Relaxed point defects in Tl2Sn2S3 (C2/c)

Each is one defect in a periodic cell, named by the atoms that it adds and removes. Nearby atoms may have rearranged, and its site needn't be the most stable one. Unless it was free, the lattice is the bulk crystal's, which may come from another functional.

One S vacancy (S23Sn16Tl16, charge +2), relaxed in r2SCAN+rVV10:
55
Lattice="1.9519 7.9509 -6.7673 1.9519 -7.9509 -6.7673 -12.267 0 -6.7833" pbc="T T T"
Tl -7.697 -0.917 -16.923
Sn -3.939 1.072 -16.734
Sn -7.342 2.675 -16.744
S -6.534 -3.35 -15.635
S -9.705 3.295 -15.294
S -2.722 -0.631 -15.236
S -6.142 0.762 -14.914
Sn -8.483 -2.903 -13.932
Sn -8.501 5.03 -13.757
Sn -1.505 1.07 -13.735
Tl -4.979 -4.831 -13.512
Tl -1.57 -3.108 -13.489
Tl -4.802 3.121 -13.53
Tl -8.678 -7.055 -13.415
Tl -8.719 0.818 -13.409
Sn -5.056 -0.953 -13.308
S -0.379 -0.654 -12.272
S -7.669 -4.54 -12.21
S -7.467 3.306 -12.215
S -3.693 0.686 -11.86
S -10.793 4.6 -11.863
S 0.251 3.397 -11.497
S -7.022 -0.583 -11.424
S -7.019 7.308 -11.438
Sn -9.465 2.876 -10.467
Sn -2.399 -1.069 -10.427
Tl -5.819 -3.083 -10.321
Tl 1.293 0.892 -10.299
Tl -2.595 -4.826 -10.17
Tl -2.438 3.112 -10.165
Tl -5.8 4.854 -10.237
Tl -9.576 -0.893 -10.033
Sn 1.109 -2.923 -9.947
Sn -5.964 1.075 -9.831
Sn 1.1 5.032 -9.793
S -1.307 0.637 -8.891
S -1.227 -7.184 -8.788
S -8.333 -3.331 -8.778
S -4.672 -0.71 -8.467
S 2.323 -4.649 -8.416
S -1.001 -3.325 -8.16
S -0.831 4.603 -8.071
S -8.018 0.644 -8.042
Sn -3.376 1.071 -7.103
Sn -0.04 -5.273 -6.963
Tl 0.237 -0.891 -6.894
Tl 0.304 7.034 -6.774
Tl -3.518 -3.086 -6.616
Sn -6.935 -1.066 -6.507
Sn 0.136 2.876 -6.467
S -2.317 -0.587 -5.508
S -5.631 0.685 -5.077
S -1.875 3.307 -4.726
Sn -4.275 -0.952 -3.624
Tl -0.605 0.821 -3.53

One S vacancy (S23Sn16Tl16, charge -2), relaxed in r2SCAN+rVV10:
55
Lattice="1.9519 7.9509 -6.7673 1.9519 -7.9509 -6.7673 -12.267 0 -6.7833" pbc="T T T"
Sn -4.169 1.059 -16.673
Tl -7.851 -0.977 -16.649
S -6.393 -3.34 -15.674
S -2.748 -0.586 -15.254
S -9.858 3.148 -15.033
S -6.088 0.627 -14.816
Sn -9.192 -2.832 -13.787
Sn -1.391 1.078 -13.791
Tl -4.833 3.151 -13.7
Sn -8.548 4.974 -13.689
Tl -5.121 -4.768 -13.532
Tl -8.777 -7.044 -13.348
Sn -4.955 -1.045 -13.288
Tl -8.661 0.827 -13.345
S -7.839 -4.398 -12.313
S -0.365 -0.687 -12.319
S -7.336 3.304 -12.257
S -3.667 0.704 -11.87
S -10.76 4.579 -11.881
S 0.34 3.432 -11.483
S -6.971 -0.657 -11.418
S -7.071 7.246 -11.433
Sn -9.763 -4.934 -10.406
Sn -2.382 -1.04 -10.45
Tl 1.34 0.867 -10.401
Sn -9.456 2.898 -10.358
Tl -5.934 -3.193 -10.318
Tl -5.8 4.773 -10.182
Tl -9.575 -0.898 -10.082
Tl -2.314 3.182 -10.118
Tl -2.555 -4.813 -9.957
Sn 1.069 -2.944 -10.026
Sn -5.968 1.024 -9.813
S -1.314 -7.303 -8.867
S -8.473 -3.33 -8.874
S -1.272 0.649 -8.916
S 2.506 -4.686 -8.736
S -4.647 -0.76 -8.479
S -0.817 -3.266 -8.062
S -8.024 0.62 -8.026
S -0.911 4.65 -8.043
Sn -3.386 1.017 -7.076
Tl 0.361 7.017 -6.958
Tl 0.263 -0.822 -6.823
Tl -3.507 4.764 -6.799
Tl -3.406 -3.159 -6.646
Sn 0.138 2.913 -6.579
Sn 0.643 -4.658 -6.402
Sn -6.99 -1.062 -6.422
S -2.334 -0.663 -5.495
S -5.631 0.69 -5.097
S -2.009 3.272 -4.694
Sn -4.36 -1.04 -3.64
Tl -0.692 0.837 -3.5
Sn -0.08 -3.059 -3.338

One Tl vacancy (S24Sn16Tl15, charge -1), relaxed in r2SCAN+rVV10:
55
Lattice="1.9519 7.9509 -6.7673 1.9519 -7.9509 -6.7673 -12.267 0 -6.7833" pbc="T T T"
Tl -7.668 -0.825 -16.898
Sn -4.032 1.006 -16.714
S -6.491 -3.325 -15.654
S -2.694 -0.691 -15.274
S -6.053 0.631 -14.839
Sn -8.54 -2.931 -13.828
Sn -1.419 1.048 -13.834
Sn -8.548 5.024 -13.814
Tl -4.89 3.124 -13.666
Tl -1.562 -3.095 -13.409
Tl -8.659 0.838 -13.438
Sn -5.007 -1.026 -13.243
S -7.476 -4.6 -12.295
S -0.304 -0.617 -12.307
S -7.486 3.311 -12.274
S -3.637 0.705 -11.903
S -7.04 7.268 -11.48
S -7.03 -0.619 -11.425
S 0.053 3.337 -11.414
Sn -9.426 -5.039 -10.528
Sn -2.392 -1.031 -10.452
Sn -9.524 2.92 -10.398
Tl -5.862 -3.135 -10.312
Tl 1.31 0.865 -10.284
Tl -5.837 4.84 -10.283
Tl -2.548 -4.852 -10.034
Tl -9.664 -0.831 -9.962
Tl -2.546 3.111 -10.016
Sn 1.147 -2.953 -9.856
Sn 1.142 5.005 -9.863
Sn -6.031 1.045 -9.79
S -1.289 -7.318 -8.905
S -8.455 -3.346 -8.893
S -1.282 0.635 -8.908
S -4.599 -0.705 -8.516
S 2.424 -4.689 -8.433
S 2.398 3.265 -8.427
S -7.998 0.661 -8.053
S -0.928 -3.343 -8.027
S -0.908 4.646 -8.02
Sn -3.339 1.03 -7.078
Tl 0.312 -0.877 -6.901
Tl -6.858 3.109 -6.866
Tl 0.368 7.135 -6.883
Tl -3.532 -3.113 -6.644
Sn 0.164 -5.022 -6.483
Sn -7.017 -1.041 -6.489
Sn 0.156 2.93 -6.503
S -2.283 -0.649 -5.521
S 1.454 -3.282 -5.063
S -5.617 0.669 -5.111
S 1.438 4.645 -5.05
S -1.908 3.343 -4.649
Sn -4.326 -1.049 -3.67
Tl -0.654 0.869 -3.534

One Sn vacancy (S24Sn15Tl16, charge -2), relaxed in r2SCAN+rVV10:
55
Lattice="1.9519 7.9509 -6.7673 1.9519 -7.9509 -6.7673 -12.267 0 -6.7833" pbc="T T T"
Tl -7.654 -0.902 -16.877
Sn -3.978 1.005 -16.768
S -6.527 -3.289 -15.686
S -2.697 -0.727 -15.287
S -6.043 0.603 -14.864
Sn -1.41 1.02 -13.873
Sn -8.538 5.02 -13.829
Tl -4.9 -4.785 -13.617
Sn -8.606 -3.001 -13.613
Tl -4.911 3.041 -13.621
Tl -8.635 0.809 -13.499
Tl -8.632 -7.046 -13.447
Tl -1.542 -3.149 -13.421
Sn -4.993 -1.069 -13.29
S -0.34 -0.639 -12.299
S -7.549 3.274 -12.261
S -7.433 -4.72 -12.236
S -3.659 0.651 -11.894
S -7.021 -0.674 -11.452
S -7.019 7.241 -11.526
S 0.039 3.387 -11.406
Sn -2.353 -1.046 -10.453
Sn -9.546 2.921 -10.398
Tl 1.293 0.896 -10.324
Tl -5.875 4.784 -10.276
Tl -5.988 -3.212 -10.222
Tl -2.586 -4.802 -10.021
Tl -9.616 -0.943 -10.047
Tl -2.537 3.147 -10.044
Sn 1.311 5.016 -9.957
Sn 1.101 -2.944 -9.891
Sn -5.981 1.034 -9.891
S -1.293 -7.319 -8.89
S -1.322 0.684 -8.934
S -8.291 -2.963 -8.489
S -4.642 -0.69 -8.504
S 2.386 -4.648 -8.41
S 2.401 3.245 -8.415
S -7.94 0.691 -8.062
S -0.939 -3.321 -8.014
S -0.941 4.64 -8.044
Sn -3.377 1.063 -7.051
Tl 0.366 -0.892 -6.9
Tl 0.328 7.061 -6.92
Tl -3.522 -3.115 -6.674
Sn -6.907 -1.156 -6.636
Sn 0.24 2.937 -6.62
Sn 0.187 -4.955 -6.425
S -2.279 -0.632 -5.537
S 1.419 -3.215 -5.056
S -5.593 0.804 -5.087
S 1.362 4.629 -4.997
S -1.967 3.32 -4.619
Sn -4.346 -0.991 -3.726
Tl -0.659 0.909 -3.554

One interstitial S atom (S25Sn16Tl16, charge -2), relaxed in r2SCAN+rVV10:
57
Lattice="1.9519 7.9509 -6.7673 1.9519 -7.9509 -6.7673 -12.267 0 -6.7833" pbc="T T T"
Tl -7.702 -0.928 -16.82
Sn -4.043 1.027 -16.719
S -6.446 -3.313 -15.629
S -9.795 -4.665 -15.268
S -2.714 -0.674 -15.257
S -9.802 3.095 -15.268
S -6.197 0.939 -15.07
Sn -8.606 4.957 -13.869
Sn -1.43 1.002 -13.771
Sn -8.51 -2.974 -13.731
Tl -4.9 3.131 -13.713
Tl 2.304 -0.879 -13.519
Tl -8.657 -7.081 -13.43
Tl -8.568 0.819 -13.395
Sn -4.998 -1.025 -13.325
S -0.401 -0.776 -12.319
S -7.441 3.35 -12.281
S -7.361 -4.665 -12.225
S -10.762 -3.363 -11.959
S -3.679 -2.905 -11.882
S -3.648 0.748 -11.885
S -10.785 4.562 -11.815
S 0.1 3.327 -11.471
S -7.037 7.219 -11.462
S -6.956 -0.77 -11.397
Sn -9.517 -5.151 -10.397
Sn -2.36 -1.029 -10.381
Sn -9.446 2.911 -10.384
Tl 1.226 0.797 -10.319
Tl -9.691 -0.906 -10.225
Tl -5.817 4.785 -10.239
Tl -2.557 -4.999 -9.976
Tl -5.816 -3.241 -9.963
Sn 1.17 -2.975 -10.002
Tl -2.468 3.131 -10.033
Sn 1.255 4.946 -9.884
Sn -6.054 0.991 -9.841
S -1.197 -7.467 -8.852
S -8.643 -3.294 -8.928
S -1.18 0.936 -8.698
S -4.644 -0.658 -8.464
S -0.875 -3.306 -8.115
S -8.091 0.419 -8.086
S -0.645 4.659 -8.054
Sn -3.307 1.033 -7
Tl -6.751 2.955 -6.954
Tl -3.481 4.71 -7.006
Tl 0.343 -0.9 -6.91
Tl -3.472 -3.149 -6.725
Sn 0.153 -5.038 -6.577
Sn 0.195 2.806 -6.553
Sn -6.929 -1.139 -6.484
S -2.264 -0.739 -5.503
S -5.618 0.606 -5.091
S -1.934 3.288 -4.743
Sn -4.306 -1.107 -3.636
Tl -0.656 0.859 -3.523

One interstitial Tl atom (S24Sn16Tl17, charge +3), relaxed in r2SCAN+rVV10:
57
Lattice="1.9519 7.9509 -6.7673 1.9519 -7.9509 -6.7673 -12.267 0 -6.7833" pbc="T T T"
Tl -7.766 -0.84 -16.932
Sn -4.037 1.063 -16.695
S -6.595 -3.25 -15.664
S -2.64 -0.662 -15.345
S -6.077 0.558 -14.849
Sn -1.467 1.053 -13.765
Sn -8.547 5.01 -13.82
Tl -4.901 -4.712 -13.667
Sn -8.65 -2.899 -13.686
Tl -5.08 2.838 -13.68
Tl -8.72 -7.044 -13.465
Tl -8.699 0.834 -13.423
Sn -5.077 -1.137 -13.227
S -7.47 -4.616 -12.254
S -0.362 -0.675 -12.284
S -7.519 3.323 -12.219
S -3.683 0.563 -11.861
Tl -3.692 4.922 -11.864
S -10.775 -3.332 -11.843
S 0.114 3.332 -11.474
S -6.999 7.319 -11.518
S -7.029 -0.668 -11.424
Sn -2.303 -1.136 -10.483
Sn -9.461 -5.043 -10.381
Sn -9.565 2.905 -10.38
Tl 1.317 0.844 -10.292
Tl -5.82 -3.135 -10.215
Tl -6.191 4.881 -10.147
Tl -2.497 -4.717 -10.029
Sn 1.252 -2.9 -10.018
Tl -9.677 -0.941 -10.048
Tl -2.332 2.84 -10.006
Sn -5.912 1.05 -9.946
Sn 1.157 5.012 -9.881
S -1.301 0.557 -8.864
S -1.255 -7.21 -8.784
S -8.384 -3.36 -8.792
S 2.431 -4.616 -8.456
S 2.433 3.266 -8.455
S -4.749 -0.663 -8.36
S -8.068 0.75 -8.162
S -0.948 4.595 -8.141
S -0.783 -3.263 -8.035
Sn -3.347 1.063 -7.018
Tl 0.329 7.01 -6.882
Tl -3.141 -3.072 -6.789
Tl 0.367 -0.834 -6.778
Tl -3.517 4.811 -6.73
Sn -6.953 -0.759 -6.584
Sn 0.12 2.907 -6.551
Sn 0.222 -5.057 -6.537
S -2.335 -0.632 -5.431
S -5.641 0.855 -5.089
S 1.438 4.615 -5.09
S -1.884 3.341 -4.684
Sn -4.33 -0.764 -3.591
Tl -0.614 0.908 -3.484

One interstitial Tl atom (S24Sn16Tl17, charge +1), relaxed in r2SCAN+rVV10:
57
Lattice="1.9519 7.9509 -6.7673 1.9519 -7.9509 -6.7673 -12.267 0 -6.7833" pbc="T T T"
Tl -7.734 -0.962 -16.711
Sn -4.176 1.012 -16.6
S -6.517 -3.398 -15.621
S -2.885 -0.648 -15.062
S -6.206 0.504 -14.658
Sn -8.516 4.89 -13.894
Sn -8.515 -2.999 -13.75
Sn -1.52 1.059 -13.642
Tl -4.815 2.989 -13.639
Tl -8.729 -7.155 -13.362
Tl -1.57 -3.098 -13.432
Sn -5.043 -1.156 -13.179
Tl -8.645 0.794 -13.21
S -7.351 -4.686 -12.275
S -7.413 3.316 -12.256
S -0.43 -0.638 -12.072
S -10.672 -3.647 -11.855
S -10.765 4.489 -11.882
S -3.859 0.632 -11.714
S -0.031 3.38 -11.488
S -7.13 -0.807 -11.322
S -7.199 7.246 -11.341
Tl 1.775 1.248 -11.125
Sn -9.197 -5.217 -10.4
Sn -9.367 2.823 -10.446
Sn -2.476 -1.023 -10.297
Sn -2.625 6.933 -10.297
Tl -5.766 -3.175 -10.214
Tl -2.598 3.169 -10.152
Tl -5.847 4.868 -10.199
Sn 1.309 -2.982 -10.116
Tl -2.508 -4.797 -9.97
Tl -9.703 -0.989 -9.976
Sn -6.122 0.975 -9.862
Sn 1.103 4.856 -9.817
S -8.402 -3.411 -8.848
S -1.555 0.78 -8.779
S -1.479 -7.326 -8.72
S 2.441 -4.706 -8.494
S 2.402 3.081 -8.475
Tl 1.092 -0.145 -8.443
S -4.876 -0.668 -8.328
S -0.72 -2.983 -8.039
S -8.184 0.523 -7.967
S -0.889 4.565 -8.036
Sn -3.514 1.094 -7.006
Tl -6.763 2.993 -6.98
Sn 0.296 -4.952 -6.882
Tl 0.238 6.951 -6.874
Tl -3.464 -3.078 -6.801
Sn 0.166 2.793 -6.536
Sn -7.032 -1.074 -6.39
Tl 0.104 -1.227 -5.725
S -2.641 -0.608 -5.359
S -5.911 0.751 -4.884
S -1.921 3.264 -4.686
Tl -0.863 0.87 -3.333

One interstitial Sn atom (S24Sn17Tl16, charge +4), relaxed in r2SCAN+rVV10:
57
Lattice="1.9519 7.9509 -6.7673 1.9519 -7.9509 -6.7673 -12.267 0 -6.7833" pbc="T T T"
Sn -7.648 2.889 -17.06
Tl -7.641 -0.929 -16.912
Sn -3.937 1.061 -16.752
S -6.486 -3.38 -15.607
S -2.628 -0.634 -15.259
S -6.062 0.664 -14.971
Sn -8.421 -2.857 -13.836
Sn -1.414 1.14 -13.776
Sn -8.536 5.007 -13.809
Tl -4.98 3 -13.685
Tl -4.952 -4.872 -13.489
Tl 2.243 -0.915 -13.495
Tl -8.528 0.87 -13.4
Sn -5.001 -0.99 -13.309
Tl -1.748 -3.093 -13.25
S -0.356 -0.591 -12.294
S -7.663 -4.618 -12.193
S -7.449 3.354 -12.215
S -3.644 0.735 -11.929
S -6.975 7.291 -11.499
S -6.974 -0.635 -11.441
S -0.154 3.526 -11.272
Tl 1.412 1.066 -10.599
Sn -2.373 -1.039 -10.498
Sn -9.36 2.82 -10.423
Tl -5.913 -3.134 -10.279
Tl -5.854 4.885 -10.195
Sn -2.459 6.894 -10.187
Tl -2.679 -4.975 -10.059
Sn 1.313 -2.852 -10.126
Tl -9.612 -0.839 -10.081
Tl -2.812 3.213 -9.977
Sn -5.937 1.049 -9.866
Sn 0.88 4.975 -9.312
S -1.283 0.745 -9.055
S -8.537 -3.327 -8.857
S -1.201 -7.284 -8.796
S 2.445 -4.574 -8.498
S -4.528 -0.712 -8.532
S 2.337 3.185 -8.323
S -0.974 -3.403 -8.012
S -7.904 0.609 -8.04
S -1.067 4.493 -7.795
Tl 0.803 -0.48 -7.548
Sn -3.215 1.034 -7.235
Sn 0.546 -5.247 -6.952
Tl -4.174 -3.157 -6.822
Tl -10.521 0.793 -6.737
Sn -6.89 -1.057 -6.446
Sn 0.02 2.756 -6.307
Sn -0.979 -2.651 -5.709
S -2.136 -0.577 -5.45
S 1.352 -3.206 -5.243
S -5.465 0.622 -5.083
S 1.415 4.502 -4.986
S -1.947 3.317 -4.534
Tl -0.532 0.824 -3.374

One interstitial Sn atom (S24Sn17Tl16, charge +2), relaxed in r2SCAN+rVV10:
57
Lattice="1.9519 7.9509 -6.7673 1.9519 -7.9509 -6.7673 -12.267 0 -6.7833" pbc="T T T"
Tl -7.739 -0.923 -16.8
Sn -4.064 0.996 -16.693
S -6.568 -3.394 -15.662
S -2.709 -0.661 -15.203
S -6.105 0.485 -14.785
Sn -1.452 1.07 -13.777
Sn -8.459 4.863 -13.831
Sn -8.488 -3.032 -13.711
Tl -4.846 2.965 -13.678
Tl 2.186 -0.902 -13.509
Tl -1.74 -3.071 -13.313
Sn -4.984 -1.181 -13.263
Tl -8.511 0.755 -13.26
S -7.344 -4.78 -12.261
S -0.42 -0.611 -12.206
S -7.393 3.257 -12.203
S -10.602 -3.705 -11.902
S -3.775 0.628 -11.866
S -7.021 -0.902 -11.422
S 0.109 3.888 -11.421
S -7.088 7.206 -11.419
Tl 1.397 1.246 -10.731
Sn -9.423 2.815 -10.458
Sn -2.421 -0.989 -10.39
Sn -9.278 -5.284 -10.344
Tl -2.615 3.34 -10.27
Tl -5.785 -3.265 -10.229
Tl -5.875 4.828 -10.169
Tl -9.689 -1.044 -10.132
Sn -6.078 0.933 -9.978
Tl -2.585 -4.861 -9.918
Sn 1.317 -2.853 -9.933
Sn 1.088 4.981 -9.311
S -1.457 0.921 -9.03
S -8.431 -3.436 -8.87
S -1.313 -7.33 -8.812
S 2.408 -4.726 -8.465
S -4.717 -0.646 -8.479
S 2.405 3.045 -8.359
S -8.105 0.473 -8.088
S -0.79 -3.135 -7.908
S -1.036 4.558 -7.923
Tl 0.827 -0.04 -7.658
Sn -3.441 1.216 -7.276
Tl -6.799 2.985 -7.057
Sn 0.388 -5.168 -6.846
Tl -3.768 -3.008 -6.814
Tl -10.6 0.74 -6.669
Sn -6.966 -1.044 -6.424
Sn -0.054 2.881 -6.29
Sn -0.429 -2.02 -5.568
S -2.555 -0.426 -5.572
S -5.794 0.818 -5
S 1.436 4.54 -5.046
S -1.966 3.44 -4.533
Sn -4.466 -0.944 -3.645
Tl -0.716 0.853 -3.489

S in place of one Tl atom (S25Sn16Tl15, charge +1), loosely relaxed in r2SCAN+rVV10:
56
Lattice="1.9519 7.9509 -6.7673 1.9519 -7.9509 -6.7673 -12.267 0 -6.7833" pbc="T T T"
Sn -7.754 2.96 -16.926
Tl -7.754 -0.855 -16.817
Sn -3.933 1.132 -16.582
S -6.474 -3.354 -15.669
S -2.751 -0.755 -15.343
S -9.817 -4.78 -15.221
S -6.014 0.695 -14.9
Sn -1.413 1.012 -13.885
Sn -8.591 5.134 -13.76
Sn -8.57 -3.158 -13.743
Tl -4.898 3.171 -13.62
Tl -8.678 0.896 -13.523
Tl -1.543 -3.092 -13.41
Sn -5.026 -1.028 -13.312
S -8.363 -6.984 -12.631
S -0.276 -0.618 -12.328
S -7.528 3.332 -12.328
S -7.543 -5.092 -12.217
S -10.776 -3.33 -11.859
S -3.622 0.656 -11.939
S -7.093 7.568 -11.68
S -7.061 -0.53 -11.51
S 0.033 3.314 -11.427
Sn -2.314 -1.063 -10.528
Sn -9.532 2.916 -10.434
Tl -5.914 -2.978 -10.313
Tl -5.861 4.706 -10.325
Tl 1.269 0.867 -10.248
Tl -2.551 -4.843 -10.07
Tl -9.681 -0.754 -9.971
Tl -2.569 3.088 -10.04
Sn -5.951 1.089 -9.916
Sn 1.011 5.055 -9.883
Sn 1.134 -2.984 -9.805
S -1.324 -7.333 -8.945
S -8.427 -3.216 -8.856
S -1.316 0.62 -8.928
S -4.651 -0.74 -8.574
S 2.387 3.406 -8.431
S -7.872 0.736 -8.155
S -0.902 -3.418 -8.027
S -0.926 4.623 -8.031
Sn -3.358 1.004 -7.098
Tl 0.3 -0.905 -6.921
Tl -6.764 3.113 -6.87
Tl 0.384 7.156 -6.922
Tl -3.505 -3.159 -6.678
Sn -6.827 -1.019 -6.701
Sn 0.142 -5.083 -6.432
Sn 0.107 2.937 -6.445
S -2.283 -0.675 -5.572
S -5.602 0.652 -5.134
S 1.442 4.676 -5.067
S -1.892 3.345 -4.648
Sn -4.316 -1.085 -3.719
Tl -0.67 0.803 -3.545

S in place of one Sn atom (S25Sn15Tl16, charge +2), loosely relaxed in r2SCAN+rVV10:
56
Lattice="1.9519 7.9509 -6.7673 1.9519 -7.9509 -6.7673 -12.267 0 -6.7833" pbc="T T T"
Tl -7.674 -0.874 -16.852
Sn -4.016 1.033 -16.656
S -6.439 -3.395 -15.579
S -2.734 -0.68 -15.208
S -6.082 0.613 -14.846
Sn -8.549 -2.842 -14.073
Sn -1.41 1.059 -13.812
Tl -4.86 3.045 -13.756
Sn -8.689 4.974 -13.674
Tl 2.203 -0.875 -13.574
Tl -8.659 0.875 -13.473
Tl -1.559 -3.095 -13.394
Sn -4.985 -1.002 -13.259
S -7.641 -4.563 -12.292
S -7.411 3.312 -12.264
S -0.376 -0.618 -12.23
S -10.719 4.651 -11.868
S -10.616 -3.222 -11.82
S -3.721 0.77 -11.83
S -7.069 -0.624 -11.423
S 0.146 3.324 -11.404
S -7.062 7.282 -11.419
S -9.22 -4.473 -10.855
Tl -5.62 -3.013 -10.357
Sn -2.398 -0.993 -10.421
Sn -9.45 2.89 -10.426
Tl -5.756 4.838 -10.287
Tl 1.308 0.834 -10.201
Tl -2.499 -4.901 -10.052
Tl -9.67 -0.67 -10.037
Tl -2.521 3.116 -10.03
Sn 1.043 -2.966 -9.871
Sn -5.961 1.039 -9.884
Sn 1.065 5.025 -9.766
S -8.492 -3.457 -9.267
S -1.296 -7.316 -8.837
S -1.316 0.644 -8.807
S 2.441 -4.69 -8.504
S -4.715 -0.737 -8.462
S 2.402 3.285 -8.418
S -0.89 -3.387 -7.98
S -8.034 0.697 -7.982
S -0.897 4.61 -8.011
Sn -3.428 1.015 -7.039
Tl 0.211 -0.88 -6.828
Tl -6.673 3.052 -6.847
Tl -10.676 0.714 -6.709
Tl -3.536 -3.155 -6.6
Sn 0.251 2.884 -6.555
Sn 0.163 -5.085 -6.456
Sn -7.027 -1.087 -6.501
S -2.356 -0.65 -5.484
S -5.681 0.582 -5.056
S -1.89 3.32 -4.695
Sn -4.319 -1.08 -3.605
Tl -0.688 0.861 -3.549

Sn in place of one S atom (S23Sn17Tl16, charge -2), relaxed in r2SCAN+rVV10:
56
Lattice="1.9519 7.9509 -6.7673 1.9519 -7.9509 -6.7673 -12.267 0 -6.7833" pbc="T T T"
Tl -7.714 -0.916 -16.709
Sn -4.112 1.031 -16.609
S -6.355 -3.405 -15.726
S -9.75 -4.597 -15.319
S -2.719 -0.702 -15.245
S -6.051 0.604 -14.775
Sn -1.336 1.032 -13.873
Sn -8.609 -2.783 -13.833
Sn -8.497 4.991 -13.799
Tl -4.829 3.1 -13.591
Tl -8.671 -7.014 -13.408
Tl -1.567 -3.151 -13.364
Tl -8.714 0.814 -13.409
Sn -5.03 -1.077 -13.213
S -7.381 -4.487 -12.37
S -0.35 -0.649 -12.275
S -7.464 3.249 -12.315
Sn -10.79 -3.069 -11.862
S -10.798 4.633 -11.864
S -3.71 0.657 -11.846
S -7.043 7.306 -11.451
S -7.085 -0.645 -11.405
S -0.024 3.445 -11.356
Sn -9.235 -5.03 -10.482
Sn -2.394 -1.058 -10.45
Sn -9.532 2.899 -10.392
Tl -5.815 4.801 -10.35
Tl -5.802 -3.082 -10.275
Tl 1.288 0.925 -10.323
Tl -2.572 -4.859 -10.107
Tl -2.592 3.129 -10.017
Sn 1.101 -2.96 -9.933
Tl -9.721 -0.867 -9.871
Sn -5.981 1.048 -9.893
Sn 1.207 5.141 -9.897
S -1.326 -7.343 -8.93
S -1.349 0.662 -8.944
S -8.309 -3.349 -8.79
S -4.666 -0.68 -8.475
S 2.358 3.339 -8.403
S -1.017 -3.342 -8.153
S -7.968 0.669 -8.003
S -1.013 4.536 -7.984
Tl 0.36 -0.877 -7.064
Sn -3.359 1.047 -7.048
Tl 0.322 7.022 -6.997
Tl -6.755 3.138 -6.91
Tl -3.536 -3.084 -6.675
Sn -0.092 -5.024 -6.46
Sn -6.942 -1.056 -6.489
Sn 0.197 2.891 -6.538
S -2.256 -0.648 -5.537
S -5.604 0.652 -5.102
S -1.894 3.239 -4.632
Sn -4.301 -1.079 -3.715
Tl -0.62 0.816 -3.525

Sn in place of one Tl atom (S24Sn17Tl15, charge +1), relaxed in r2SCAN+rVV10:
56
Lattice="1.9519 7.9509 -6.7673 1.9519 -7.9509 -6.7673 -12.267 0 -6.7833" pbc="T T T"
Tl -7.787 -0.863 -16.769
Sn -4.044 1.106 -16.589
S -6.456 -3.326 -15.698
S -9.791 3.319 -15.277
S -9.784 -4.772 -15.231
S -2.796 -0.69 -15.205
S -6.105 0.655 -14.802
Sn -1.38 1.035 -13.87
Sn -8.51 -3.016 -13.836
Sn -8.493 5.055 -13.848
Tl -4.835 3.121 -13.69
Tl -1.518 -3.123 -13.445
Tl -8.709 0.869 -13.436
Sn -8.308 -6.997 -13.272
Sn -5.04 -1.064 -13.303
S -7.403 -4.743 -12.298
S -7.435 3.346 -12.321
S -0.388 -0.645 -12.247
S -10.764 -3.328 -11.882
S -10.767 4.658 -11.878
S -3.775 0.674 -11.797
S -7.099 -0.64 -11.439
S 0.057 3.328 -11.433
S -7.158 7.439 -11.424
Sn -2.361 -1.06 -10.462
Sn -9.434 2.922 -10.489
Tl -5.827 4.883 -10.357
Sn -9.587 -5.04 -10.346
Tl -5.796 -3.078 -10.285
Tl 1.228 0.874 -10.223
Tl -2.512 -4.824 -10.062
Tl -9.697 -0.875 -10.08
Sn -5.876 1.068 -10.062
Tl -2.525 3.14 -10.035
Sn 1.116 5.03 -9.899
Sn 1.198 -2.984 -9.848
S -1.349 -7.335 -8.878
S -8.405 -3.323 -8.92
S -1.392 0.624 -8.855
S -4.833 -0.655 -8.416
S -0.86 -3.367 -8.051
S -8.165 0.645 -7.983
S -0.87 4.628 -8.045
Sn -3.412 1.045 -7.033
Tl -6.714 3.12 -7.005
Tl 0.268 -0.879 -6.863
Tl 0.349 7.11 -6.85
Tl -3.474 -3.153 -6.711
Sn 0.186 -5.062 -6.492
Sn -6.902 -1.036 -6.544
Sn 0.16 2.93 -6.475
S -2.37 -0.664 -5.494
S -5.713 0.703 -5.05
S -1.854 3.327 -4.663
Sn -4.376 -1.057 -3.68
Tl -0.667 0.822 -3.512
